Relaxed structures from a DFT study of an O vacancy holding one H in amorphous In-Ga oxide (In:Ga = 1:1)

They can include metastable forms and reference structures, such as a clean host or a free molecule. Learned potentials proposed many of the starting structures, and made any amorphous part.

A periodic cell (Ga36HIn36O107, charge +1), relaxed in HSE06:
180
Lattice="13.2311 0 0 0 13.2311 0 0 0 13.2311" pbc="T T T"
O 8.315 9.598 0.004
In 3.138 0.726 0.15
O 5.107 1.494 0.121
Ga 0.891 3.397 0.091
O 6.761 6.812 0.085
In 11.289 1.077 0.275
O 6.974 3.989 0.343
In 4.848 10.497 0.454
In 11.065 4.244 0.826
Ga 7.907 5.567 0.857
O 12.514 5.615 0.895
O 4.35 8.466 0.86
O 12.758 2.58 1.049
O 1.836 4.598 1.066
O 9.3 11.81 1.082
Ga 0.253 9.171 1.197
O 1.84 7.566 1.301
O 4.772 5.487 1.398
O 6.283 11.525 1.491
O 12.28 13.064 1.531
O 11.856 10.118 1.65
O 2.009 0.686 1.898
O 9.794 1.349 1.875
In 6.01 2.783 1.851
In 7.936 10.355 1.951
Ga 3.345 4.568 2.102
In 5.622 7.271 2.061
O 1.603 9.984 2.176
Ga 3.006 8.765 2.306
O 3.984 2.88 2.351
In 0.719 6.037 2.371
O 7.693 6.38 2.453
O 4.232 0.016 2.598
Ga 9.368 12.899 2.554
O 4.038 10.343 2.701
Ga 12.116 11.597 2.735
In 2.48 11.86 2.692
In 0.149 1.141 2.774
O 10.307 4.102 2.781
O 12.914 7.993 2.754
Ga 11.078 8.771 2.801
Ga 5.989 12.739 2.9
O 9.343 9.382 3.013
O 6.705 1.276 3.172
H 7.877 5.821 3.246
O 6.655 8.798 3.235
Ga 3.272 1.485 3.342
Ga 10.306 2.359 3.352
O 10.325 7.056 3.368
O 2.445 5.329 3.492
O 7.899 12.135 3.475
O 4.038 7.749 3.618
O 0.46 12.186 3.561
O 10.668 12.303 3.727
O 1.614 2.119 4.038
O 12.772 5.395 3.983
Ga 10.95 5.456 3.955
O 11.874 1.779 4.119
Ga 6.389 4.55 4.117
In 8.487 7.831 4.109
O 11.817 9.88 4.23
In 5.128 9.764 4.38
Ga 0.039 8.622 4.488
O 5.526 11.926 4.626
O 9.242 1.574 4.654
O 7.691 5.877 4.843
Ga 3.36 6.326 4.753
O 2.668 12.343 4.822
Ga 7.412 1.725 4.879
O 4.753 4.979 4.93
O 1.488 7.197 4.976
O 4.21 1.524 5.053
O 1.212 9.812 5.2
In 10.927 0.295 5.423
Ga 1.041 11.633 5.405
O 6.827 3.36 5.595
O 10.511 4.812 5.612
Ga 0.11 6.016 5.638
In 7.499 11.908 5.55
Ga 4.216 12.945 5.572
Ga 1.372 2.696 5.719
O 12.261 7.687 5.79
O 9.271 8.664 5.876
In 10.771 10.18 5.927
O 12.626 12.316 6.044
O 3.98 9.665 6.097
O 6.971 0.565 6.228
In 4.64 3.297 6.166
O 0.139 3.987 6.217
O 6.799 10.064 6.219
In 8.557 4.782 6.405
O 9.493 11.881 6.425
In 2.265 8.553 6.506
O 3.492 6.807 6.594
O 2.647 3.509 6.836
In 11.437 3.365 6.908
O 1.384 1.313 7.012
O 11.649 1.287 7.145
Ga 8.03 8.927 7.155
O 9.387 3.049 7.251
Ga 13.188 0.228 7.409
O 1.523 11.472 7.387
O 4.464 12.798 7.387
O 0.323 6.33 7.46
Ga 12.534 7.929 7.65
O 11.908 9.886 7.63
In 5.208 9.388 7.659
O 6.656 7.949 7.821
O 4.644 2.43 8.119
O 0.994 8.844 8.149
In 6.069 0.757 8.223
Ga 2.756 2.026 8.246
O 8.62 5.823 8.165
In 0.934 4.542 8.257
Ga 8.994 11.747 8.292
Ga 3.848 6.343 8.352
O 8.828 9.873 8.488
Ga 0.18 10.739 8.545
O 5.399 5.306 8.555
O 7.308 12.302 8.642
In 3.069 11.99 8.724
O 12.193 4.012 8.751
O 7.083 2.525 8.934
Ga 8.917 2.636 8.932
O 11.209 7.651 8.897
O 3.789 8.161 8.953
O 13.042 12.575 9.012
O 2.561 5.417 9.234
O 4.877 10.576 9.342
O 10.445 11.705 9.328
In 7.035 6.544 9.353
O 2.6 0.622 9.47
O 1.711 2.935 9.547
Ga 5.779 3.729 9.475
In 10.659 9.575 9.546
O 9.528 1.05 9.666
In 10.079 6.084 9.662
In 11.436 0.107 10.08
O 9.657 3.859 10.104
In 1.72 8.708 10.112
O 12.827 9.732 10.17
O 2.021 10.886 10.156
O 5.553 0.331 10.399
O 8.66 7.439 10.493
In 6.369 11.665 10.474
Ga 4.709 9.051 10.582
Ga 1.363 1.331 10.762
O 12.71 1.599 10.821
In 11.849 3.56 10.76
O 6.967 4.811 10.786
O 5.873 7.639 10.76
O 4.855 3.214 11.005
In 2.587 4.226 11.003
O 11.353 5.58 11.167
Ga 8.793 0.479 11.284
O 1.324 7.133 11.353
O 8.133 12.018 11.5
O 3.215 9.046 11.626
Ga 5.76 1.667 11.654
O 10.607 10.159 11.653
O 7.66 1.813 11.828
O 0.455 4.349 11.77
O 5.839 10.112 11.808
In 8.588 3.718 11.895
O 3.698 5.633 11.986
In 7.474 8.291 11.959
Ga 12.371 9.805 11.991
Ga 1.932 11.421 11.972
O 1.612 13.223 12.01
O 10.446 13.165 12.005
In 12.852 6.413 12.226
O 2.185 2.448 12.292
In 5.594 5.17 12.387
O 10.612 2.866 12.532
Ga 9.34 11.088 12.619
In 2.903 7.334 12.772
O 0.608 10.496 12.826
O 12.501 8.297 13.041
O 9.39 5.194 13.211
O 3.327 11.762 13.213

A periodic cell (Ga36HIn36O107, charge +1), relaxed in r2SCAN:
180
Lattice="13.2311 0 0 0 13.2311 0 0 0 13.2311" pbc="T T T"
In 2.983 0.61 0.011
O 8.205 9.648 0.02
Ga 0.904 3.367 0.064
H 4.727 3.434 0.07
O 3.106 11.67 0.143
O 9.326 5.294 0.198
In 11.281 1.075 0.269
O 6.875 6.701 0.353
In 4.842 10.602 0.473
O 7.151 3.812 0.675
In 11.057 4.3 0.836
O 12.595 5.568 0.91
O 4.369 8.534 0.851
O 12.757 2.567 1.028
O 1.889 4.508 1.071
O 9.283 11.825 1.081
Ga 0.259 9.126 1.179
Ga 7.914 5.402 1.303
O 1.846 7.563 1.281
In 5.78 2.315 1.357
O 4.572 5.705 1.382
O 6.305 11.586 1.514
O 12.293 13.038 1.5
O 11.845 10.098 1.605
O 2.017 0.736 1.856
O 9.815 1.351 1.877
In 7.92 10.377 1.996
Ga 3.383 4.537 2.129
In 5.633 7.341 2.089
O 1.554 9.948 2.243
Ga 3.011 8.792 2.291
In 0.764 6.01 2.384
O 4.288 0.095 2.505
O 4.168 2.949 2.543
In 2.466 11.867 2.589
Ga 9.369 12.911 2.564
O 12.887 7.949 2.742
O 4.041 10.382 2.703
Ga 12.103 11.57 2.714
In 0.138 1.141 2.757
O 10.276 4.114 2.8
Ga 11.074 8.748 2.758
O 7.202 5.94 2.906
Ga 6.018 12.776 2.927
O 6.729 1.371 3.009
O 9.347 9.346 2.979
O 6.688 8.825 3.249
Ga 3.266 1.5 3.299
Ga 10.339 2.368 3.341
O 10.255 6.994 3.291
O 2.453 5.286 3.525
O 0.451 12.198 3.525
O 7.897 12.199 3.522
O 4.026 7.814 3.649
O 10.676 12.309 3.728
O 1.603 2.172 3.974
O 12.774 5.375 3.99
Ga 10.951 5.451 3.964
O 11.897 1.805 4.149
In 8.505 7.832 4.157
O 11.832 9.89 4.174
In 5.133 9.805 4.406
Ga 6.569 5.24 4.497
Ga 0.04 8.633 4.453
O 9.253 1.612 4.633
O 5.522 11.97 4.621
Ga 7.425 1.844 4.71
Ga 3.316 6.387 4.741
O 2.653 12.36 4.74
O 4.796 5.105 4.844
O 4.197 1.512 4.988
O 1.492 7.202 4.959
O 1.188 9.82 5.218
O 6.97 3.581 5.296
Ga 1.026 11.646 5.348
In 10.91 0.328 5.449
O 7.675 6.347 5.457
Ga 4.174 12.951 5.541
O 10.527 4.833 5.642
Ga 0.095 6.025 5.645
In 7.46 11.996 5.639
Ga 1.34 2.745 5.661
O 12.257 7.687 5.757
O 9.349 8.8 5.864
In 10.862 10.321 5.913
In 4.607 3.325 5.97
O 12.565 12.268 6.012
O 6.928 0.743 6.096
O 3.95 9.734 6.126
O 6.783 10.064 6.168
O 0.1 4.007 6.252
O 9.506 11.976 6.421
In 8.647 4.833 6.547
In 2.262 8.561 6.505
O 3.545 6.847 6.596
O 2.637 3.603 6.699
O 1.387 1.338 6.932
In 11.445 3.328 6.953
Ga 8.061 8.969 7.116
O 11.703 1.253 7.206
O 9.397 3.03 7.302
O 4.493 12.761 7.322
Ga 0.043 0.138 7.395
O 1.462 11.619 7.354
O 0.37 6.393 7.455
Ga 12.522 7.975 7.625
In 5.208 9.352 7.66
O 11.931 9.898 7.652
O 4.619 2.422 7.875
O 6.721 7.998 7.884
In 6.056 0.848 8.093
Ga 2.769 2.057 8.141
O 1.011 8.89 8.151
In 0.894 4.58 8.28
Ga 9.026 11.788 8.286
O 8.603 5.736 8.361
Ga 3.873 6.348 8.367
O 7.3 12.318 8.422
O 8.805 9.912 8.499
O 5.466 5.397 8.619
Ga 0.237 10.746 8.654
In 3.109 11.991 8.687
O 12.087 4.163 8.802
O 7.05 2.634 8.901
O 11.211 7.617 8.877
Ga 8.883 2.679 9
O 3.829 8.139 9.018
O 13.063 12.598 9.063
O 2.57 5.414 9.207
O 4.846 10.588 9.298
O 10.464 11.703 9.33
O 2.615 0.643 9.385
O 1.683 2.936 9.459
In 7.058 6.645 9.465
In 10.637 9.553 9.544
O 9.452 1.037 9.642
Ga 5.861 3.871 9.585
In 10.172 6.014 9.71
In 11.401 0.14 10.047
O 1.95 10.832 10.048
O 5.53 0.304 10.144
In 1.79 8.61 10.076
O 9.615 3.835 10.23
O 12.777 9.687 10.203
In 6.401 11.675 10.325
Ga 1.332 1.291 10.65
O 8.773 7.389 10.578
Ga 4.749 9.15 10.68
O 12.686 1.613 10.824
O 4.699 3.065 10.755
In 11.827 3.552 10.817
O 6.003 7.815 10.896
In 2.676 4.181 10.961
O 6.879 4.809 11.012
Ga 8.742 0.527 11.298
O 11.31 5.54 11.348
Ga 5.649 1.591 11.424
O 1.391 7.09 11.372
O 8.115 12.039 11.433
O 3.182 9.098 11.646
O 0.5 4.336 11.741
O 10.532 10.127 11.674
O 7.537 1.834 11.798
O 3.827 5.69 11.809
O 5.672 10.39 11.803
O 1.565 13.095 11.837
Ga 1.89 11.277 11.926
Ga 12.298 9.753 12.014
O 10.399 13.2 11.992
In 8.539 3.762 12.065
O 2.143 2.364 12.218
In 12.923 6.386 12.242
In 7.672 8.053 12.162
O 10.547 2.885 12.593
Ga 9.273 11.104 12.606
In 5.532 5.018 12.731
In 3.009 7.295 12.787
O 0.559 10.431 12.834
O 5.045 1.005 13.062
O 12.445 8.238 13.06

A periodic cell (Ga36HIn36O107, charge +1), relaxed in HSE06:
180
Lattice="13.2311 0 0 0 13.2311 0 0 0 13.2311" pbc="T T T"
In 2.986 0.614 0.013
O 8.191 9.636 0.009
Ga 0.914 3.379 0.059
H 4.738 3.424 0.051
O 3.114 11.679 0.117
O 9.313 5.283 0.22
In 11.286 1.102 0.266
O 6.857 6.692 0.377
In 4.817 10.586 0.468
O 7.159 3.795 0.704
In 11.061 4.325 0.836
O 12.6 5.58 0.903
O 4.366 8.516 0.854
O 12.771 2.567 1.014
O 1.879 4.494 1.108
O 9.27 11.805 1.063
Ga 0.238 9.139 1.182
Ga 7.896 5.392 1.315
O 1.853 7.541 1.278
In 5.785 2.318 1.367
O 4.626 5.646 1.446
O 6.284 11.534 1.525
O 12.293 13.058 1.485
O 11.84 10.096 1.633
O 2.019 0.72 1.85
O 9.806 1.34 1.856
In 7.92 10.364 1.982
In 5.613 7.325 2.111
Ga 3.377 4.524 2.152
O 1.566 9.947 2.195
Ga 3.001 8.775 2.282
In 0.766 6.008 2.386
O 4.269 0.059 2.507
O 4.154 2.92 2.525
Ga 9.364 12.9 2.535
In 2.463 11.853 2.595
In 0.149 1.146 2.734
O 4.024 10.364 2.7
Ga 12.109 11.595 2.685
O 10.311 4.101 2.799
O 12.89 7.958 2.751
Ga 11.067 8.746 2.782
O 7.217 5.936 2.928
O 9.316 9.286 2.934
Ga 6.001 12.751 2.911
O 6.715 1.336 2.995
Ga 3.264 1.476 3.293
Ga 10.334 2.35 3.319
O 10.263 6.984 3.321
O 6.668 8.798 3.269
O 2.451 5.293 3.536
O 0.456 12.183 3.507
O 7.9 12.18 3.497
O 4.005 7.804 3.645
O 10.674 12.302 3.693
O 1.605 2.145 3.978
Ga 10.966 5.439 3.968
O 12.784 5.392 3.996
O 11.893 1.775 4.101
In 8.487 7.793 4.137
O 11.795 9.858 4.208
In 5.117 9.795 4.388
Ga 6.569 5.201 4.505
Ga 0.018 8.618 4.476
O 9.25 1.598 4.612
O 5.523 11.949 4.606
Ga 7.42 1.815 4.698
O 2.653 12.338 4.743
Ga 3.316 6.381 4.756
O 4.796 5.102 4.864
O 4.196 1.484 4.974
O 1.484 7.194 4.989
O 1.183 9.809 5.203
O 6.913 3.527 5.261
Ga 1.028 11.634 5.347
In 10.927 0.305 5.402
O 7.681 6.305 5.458
Ga 4.179 12.93 5.537
In 7.472 11.985 5.594
Ga 1.347 2.737 5.658
O 10.556 4.839 5.654
Ga 0.094 6.018 5.663
O 12.257 7.678 5.791
O 9.302 8.771 5.841
In 4.613 3.292 5.943
In 10.818 10.255 5.931
O 12.601 12.296 5.997
O 6.942 0.708 6.09
O 3.964 9.694 6.109
O 0.112 3.999 6.25
O 6.782 10.098 6.191
O 9.507 11.947 6.397
In 2.258 8.568 6.499
In 8.705 4.904 6.584
O 3.525 6.844 6.608
O 2.652 3.58 6.688
O 1.38 1.342 6.938
In 11.455 3.333 6.963
O 11.677 1.266 7.138
Ga 8.043 8.986 7.111
O 9.403 3.1 7.33
O 4.496 12.736 7.318
Ga 0.01 0.178 7.375
O 1.485 11.563 7.359
O 0.329 6.358 7.481
O 11.933 9.899 7.64
Ga 12.524 7.957 7.657
In 5.203 9.392 7.661
O 4.623 2.377 7.829
O 6.706 8.035 7.894
In 6.06 0.841 8.092
Ga 2.783 2.05 8.131
O 1.009 8.867 8.15
In 0.914 4.565 8.282
Ga 9.023 11.793 8.263
O 8.612 5.802 8.386
Ga 3.874 6.363 8.374
O 8.847 9.917 8.461
O 7.317 12.346 8.475
Ga 0.234 10.757 8.623
O 5.471 5.426 8.672
In 3.096 12.001 8.683
O 12.138 4.091 8.804
O 7.05 2.651 8.909
O 11.201 7.647 8.91
Ga 8.882 2.712 9.018
O 3.829 8.16 9.011
O 13.042 12.607 9.021
O 2.578 5.417 9.211
O 4.861 10.603 9.304
O 10.45 11.739 9.322
O 2.606 0.642 9.373
O 1.725 2.942 9.46
In 7.044 6.69 9.466
In 10.663 9.604 9.528
Ga 5.899 3.903 9.627
O 9.482 1.084 9.658
In 10.141 6.072 9.769
In 11.411 0.152 10.054
In 1.812 8.64 10.063
O 1.966 10.844 10.062
O 5.537 0.326 10.153
O 9.607 3.875 10.248
O 12.778 9.732 10.184
In 6.395 11.707 10.351
Ga 1.346 1.317 10.649
O 8.727 7.381 10.623
O 4.708 3.076 10.743
Ga 4.756 9.179 10.677
O 12.699 1.63 10.795
In 11.836 3.569 10.815
O 5.995 7.838 10.902
In 2.695 4.183 10.957
O 6.877 4.814 11.063
Ga 8.759 0.539 11.292
O 11.343 5.56 11.328
Ga 5.656 1.611 11.43
O 1.374 7.139 11.359
O 8.125 12.056 11.438
O 3.195 9.095 11.639
O 0.513 4.351 11.744
O 10.538 10.141 11.661
O 7.549 1.842 11.796
O 5.662 10.417 11.807
O 1.577 13.125 11.836
O 3.797 5.678 11.874
Ga 1.873 11.308 11.925
O 10.42 0.013 11.985
Ga 12.305 9.764 11.995
In 8.542 3.764 12.081
O 2.154 2.379 12.22
In 12.938 6.397 12.243
In 7.632 8.036 12.192
O 10.568 2.919 12.598
Ga 9.253 11.081 12.593
In 5.517 5.011 12.762
In 2.983 7.321 12.767
O 0.539 10.464 12.825
O 12.461 8.256 13.046
O 5.038 1.031 13.067

A periodic cell (Ga36HIn36O107, charge +1), relaxed in r2SCAN:
180
Lattice="13.2311 0 0 0 13.2311 0 0 0 13.2311" pbc="T T T"
Ga 0.849 3.376 0.042
O 8.324 9.642 0.024
In 3.116 0.724 0.118
O 5.076 1.556 0.137
O 9.34 5.235 0.118
O 6.827 6.878 0.118
In 11.268 1.069 0.302
O 6.941 4.049 0.322
In 4.871 10.532 0.446
O 4.307 8.512 0.824
In 11.033 4.256 0.866
O 12.509 5.609 0.911
O 1.808 4.609 0.974
Ga 7.862 5.593 1.035
O 12.744 2.584 1.054
O 9.333 11.822 1.123
Ga 0.247 9.171 1.192
O 4.704 5.586 1.263
O 1.812 7.593 1.289
O 6.305 11.597 1.454
O 11.847 10.119 1.642
O 12.289 13.061 1.553
In 6.071 2.765 1.824
O 2.012 0.764 1.891
O 9.792 1.355 1.914
Ga 3.328 4.611 1.938
In 5.611 7.344 2.018
In 7.931 10.362 1.983
O 1.57 10.014 2.199
Ga 2.991 8.82 2.273
In 0.7 6.048 2.369
O 4.082 3.038 2.532
O 4.237 0.073 2.569
Ga 9.371 12.904 2.598
O 7.337 6.224 2.651
O 4.04 10.398 2.668
In 2.477 11.904 2.687
In 0.143 1.159 2.805
O 10.303 4.082 2.833
O 12.906 7.987 2.76
Ga 11.064 8.742 2.779
Ga 12.109 11.586 2.754
Ga 5.989 12.756 2.896
O 9.325 9.291 2.989
O 6.725 1.269 3.182
O 6.641 8.881 3.189
Ga 3.292 1.537 3.338
O 10.327 6.976 3.281
Ga 10.314 2.346 3.402
O 2.481 5.337 3.412
O 7.9 12.117 3.493
O 4.019 7.81 3.589
O 0.462 12.2 3.572
O 10.675 12.3 3.765
Ga 6.818 4.728 3.948
O 1.632 2.168 4.033
H 4.431 4.33 3.964
Ga 10.97 5.432 3.981
O 12.802 5.353 4.003
In 8.441 7.665 4.012
O 11.888 1.794 4.189
O 11.808 9.879 4.216
In 5.128 9.797 4.373
Ga 0.031 8.644 4.486
O 4.82 4.926 4.64
O 5.519 11.955 4.621
O 9.249 1.55 4.697
Ga 3.285 6.418 4.668
O 2.672 12.366 4.823
Ga 7.418 1.744 4.886
O 1.494 7.203 4.948
O 4.247 1.54 5.048
O 7.677 5.963 5.102
O 1.21 9.812 5.229
Ga 1.046 11.642 5.409
In 10.93 0.287 5.491
O 6.872 3.401 5.582
In 7.49 11.924 5.569
Ga 4.219 12.967 5.58
Ga 1.448 2.747 5.722
O 10.553 4.81 5.656
Ga 0.123 6.012 5.651
O 12.26 7.666 5.774
O 9.257 8.607 5.787
In 10.718 10.145 5.909
O 3.962 9.703 6.095
O 12.638 12.334 6.06
O 6.957 0.592 6.245
In 4.792 3.275 6.19
O 6.788 10.054 6.188
O 0.201 4.017 6.287
O 9.495 11.9 6.431
In 8.593 4.751 6.484
O 3.573 6.774 6.499
In 2.29 8.535 6.529
O 2.782 3.545 6.76
In 11.477 3.351 6.933
O 1.43 1.353 7.008
Ga 8.028 8.863 7.073
O 11.696 1.283 7.234
O 9.423 3.005 7.286
Ga 0.031 0.22 7.429
O 1.499 11.552 7.388
O 4.479 12.785 7.392
O 0.437 6.416 7.451
Ga 12.548 7.964 7.632
In 5.229 9.433 7.647
O 11.893 9.875 7.613
O 6.647 7.947 7.814
O 4.669 2.415 8.149
O 1.005 8.906 8.143
Ga 2.784 2.054 8.235
O 8.672 5.837 8.211
In 6.084 0.741 8.253
In 0.902 4.612 8.328
Ga 3.898 6.321 8.286
Ga 8.993 11.713 8.291
O 8.851 9.832 8.391
O 5.454 5.277 8.456
Ga 0.156 10.751 8.547
O 7.292 12.247 8.631
In 3.077 11.994 8.735
O 12.116 4.17 8.785
O 7.094 2.526 8.941
O 11.284 7.613 8.922
O 3.816 8.138 8.888
Ga 8.924 2.619 8.969
O 13.051 12.579 9.046
O 2.625 5.401 9.2
In 7.072 6.565 9.346
O 10.431 11.656 9.347
O 4.856 10.571 9.363
O 2.609 0.643 9.476
O 1.683 2.948 9.506
Ga 5.794 3.742 9.469
In 10.605 9.505 9.573
O 9.494 1.011 9.68
In 10.136 6.055 9.673
In 11.409 0.086 10.075
In 1.685 8.713 10.115
O 1.995 10.896 10.147
O 9.64 3.839 10.151
O 12.808 9.725 10.172
O 5.55 0.33 10.423
O 8.732 7.544 10.453
In 6.365 11.65 10.493
Ga 4.714 9.002 10.566
Ga 1.33 1.317 10.734
O 12.68 1.606 10.807
In 11.805 3.552 10.79
O 6.971 4.837 10.759
O 5.879 7.579 10.792
O 4.827 3.219 10.971
In 2.646 4.188 10.978
Ga 8.767 0.497 11.323
O 11.261 5.556 11.299
O 1.303 7.106 11.327
O 8.111 12.032 11.538
O 3.206 9.028 11.588
Ga 5.744 1.696 11.661
O 0.435 4.341 11.725
O 10.592 10.158 11.67
O 5.853 10.064 11.801
O 7.638 1.84 11.86
O 3.707 5.669 11.897
In 8.563 3.773 11.964
In 7.524 8.324 11.959
Ga 12.355 9.802 11.995
Ga 1.912 11.424 11.957
O 10.425 13.149 12.026
O 1.54 13.217 12.008
In 12.84 6.404 12.235
O 2.171 2.436 12.259
In 5.625 5.319 12.362
O 10.564 2.866 12.572
Ga 9.357 11.125 12.648
In 2.885 7.321 12.762
O 0.617 10.467 12.824
O 12.475 8.289 13.049
O 3.324 11.781 13.179

A periodic cell (Ga36HIn36O107, charge +1), relaxed in HSE06:
180
Lattice="13.2311 0 0 0 13.2311 0 0 0 13.2311" pbc="T T T"
Ga 0.851 3.389 0.038
O 8.29 9.629 0.006
In 3.119 0.734 0.114
O 5.069 1.552 0.14
O 9.317 5.221 0.13
O 6.792 6.849 0.113
In 11.274 1.093 0.298
O 6.929 4.029 0.335
In 4.855 10.537 0.447
O 4.313 8.514 0.826
In 11.03 4.282 0.862
O 12.511 5.619 0.898
O 12.753 2.584 1.042
O 1.792 4.592 1.016
Ga 7.832 5.579 1.036
O 9.319 11.793 1.105
Ga 0.24 9.178 1.195
O 4.703 5.567 1.289
O 1.819 7.58 1.282
O 6.293 11.566 1.474
O 12.303 13.079 1.527
O 11.854 10.116 1.665
O 2.029 0.757 1.886
O 9.787 1.336 1.896
In 6.075 2.787 1.88
Ga 3.318 4.609 1.963
In 5.594 7.331 2.026
In 7.923 10.345 1.975
O 1.585 10.014 2.161
Ga 2.988 8.812 2.264
In 0.696 6.052 2.368
O 4.075 3.032 2.54
O 4.235 0.055 2.591
O 7.326 6.231 2.647
Ga 9.368 12.883 2.571
O 4.028 10.389 2.674
Ga 12.125 11.612 2.717
In 2.481 11.896 2.688
In 0.162 1.164 2.776
O 10.332 4.067 2.827
O 12.913 7.993 2.769
Ga 11.062 8.741 2.796
O 9.304 9.238 2.937
Ga 5.986 12.745 2.899
O 6.729 1.25 3.187
O 6.626 8.867 3.197
Ga 3.296 1.525 3.338
O 10.336 6.968 3.305
Ga 10.318 2.327 3.376
O 2.474 5.352 3.426
O 7.911 12.099 3.484
O 4.005 7.802 3.584
O 0.473 12.192 3.552
O 10.686 12.299 3.726
O 1.637 2.143 4.038
H 4.422 4.339 3.98
Ga 6.813 4.703 3.951
Ga 10.976 5.418 3.985
O 12.805 5.372 4.009
In 8.438 7.64 3.994
O 11.894 1.764 4.136
O 11.771 9.848 4.244
In 5.12 9.792 4.359
Ga 0.01 8.636 4.505
O 5.527 11.938 4.621
O 9.263 1.548 4.686
O 4.814 4.916 4.662
Ga 3.273 6.427 4.684
O 2.679 12.345 4.824
Ga 7.433 1.731 4.889
O 4.249 1.518 5.047
O 1.483 7.203 4.986
O 7.7 5.926 5.083
O 1.2 9.807 5.217
In 10.954 0.268 5.442
Ga 1.054 11.635 5.404
O 6.869 3.379 5.582
In 7.5 11.914 5.551
Ga 4.225 12.95 5.578
Ga 1.452 2.737 5.72
O 10.565 4.805 5.662
Ga 0.115 6.009 5.667
O 12.257 7.665 5.803
O 9.214 8.594 5.773
In 10.692 10.088 5.932
O 12.675 12.355 6.048
O 3.981 9.669 6.082
O 6.976 0.57 6.241
In 4.797 3.242 6.17
O 6.79 10.077 6.222
O 0.208 4.004 6.283
O 9.503 11.873 6.409
In 8.614 4.778 6.499
O 3.555 6.781 6.513
In 2.285 8.558 6.525
O 2.797 3.518 6.751
In 11.475 3.355 6.939
O 1.426 1.356 7.015
Ga 8.017 8.877 7.081
O 11.678 1.293 7.164
O 9.425 3.046 7.31
Ga 0.004 0.258 7.413
O 1.531 11.492 7.392
O 4.479 12.793 7.393
O 0.371 6.371 7.477
In 5.223 9.426 7.647
O 11.9 9.879 7.609
Ga 12.543 7.944 7.66
O 6.648 7.96 7.829
O 4.686 2.412 8.134
O 1 8.872 8.145
In 6.095 0.743 8.25
Ga 2.8 2.053 8.227
O 8.655 5.842 8.233
In 0.904 4.587 8.325
Ga 3.88 6.334 8.298
Ga 8.998 11.718 8.269
O 8.893 9.837 8.37
O 5.433 5.296 8.504
Ga 0.161 10.76 8.52
In 3.074 12.005 8.732
O 7.316 12.27 8.653
O 12.152 4.089 8.788
O 7.097 2.53 8.949
O 11.255 7.645 8.941
O 3.807 8.155 8.886
Ga 8.925 2.647 8.987
O 13.039 12.589 9.008
O 2.604 5.411 9.203
O 4.878 10.581 9.346
O 10.429 11.693 9.335
In 7.043 6.567 9.358
O 2.608 0.645 9.463
O 1.719 2.954 9.506
Ga 5.799 3.744 9.481
In 10.648 9.565 9.552
O 9.523 1.051 9.694
In 10.094 6.103 9.712
In 11.423 0.102 10.08
In 1.694 8.736 10.111
O 9.633 3.868 10.172
O 12.823 9.761 10.162
O 2.028 10.907 10.161
O 5.569 0.341 10.424
O 8.675 7.502 10.49
In 6.372 11.669 10.495
Ga 4.712 9.044 10.563
Ga 1.345 1.339 10.73
O 12.696 1.62 10.788
In 11.806 3.568 10.793
O 6.952 4.839 10.784
O 5.87 7.628 10.778
O 4.834 3.217 10.979
In 2.64 4.202 10.976
Ga 8.787 0.506 11.318
O 11.289 5.58 11.268
O 1.296 7.144 11.331
O 8.127 12.043 11.529
O 3.208 9.027 11.583
Ga 5.753 1.696 11.674
O 0.44 4.357 11.727
O 10.597 10.168 11.656
O 5.828 10.112 11.803
O 7.65 1.843 11.858
O 3.693 5.657 11.934
O 1.576 0.008 11.996
In 8.556 3.774 11.971
In 7.486 8.297 11.975
Ga 12.361 9.817 11.986
Ga 1.912 11.442 11.963
O 10.448 13.187 12.018
In 12.847 6.42 12.23
O 2.171 2.455 12.257
In 5.602 5.268 12.388
O 10.583 2.895 12.578
Ga 9.332 11.095 12.634
In 2.882 7.336 12.751
O 0.601 10.502 12.817
O 12.489 8.307 13.038
O 3.321 11.788 13.189
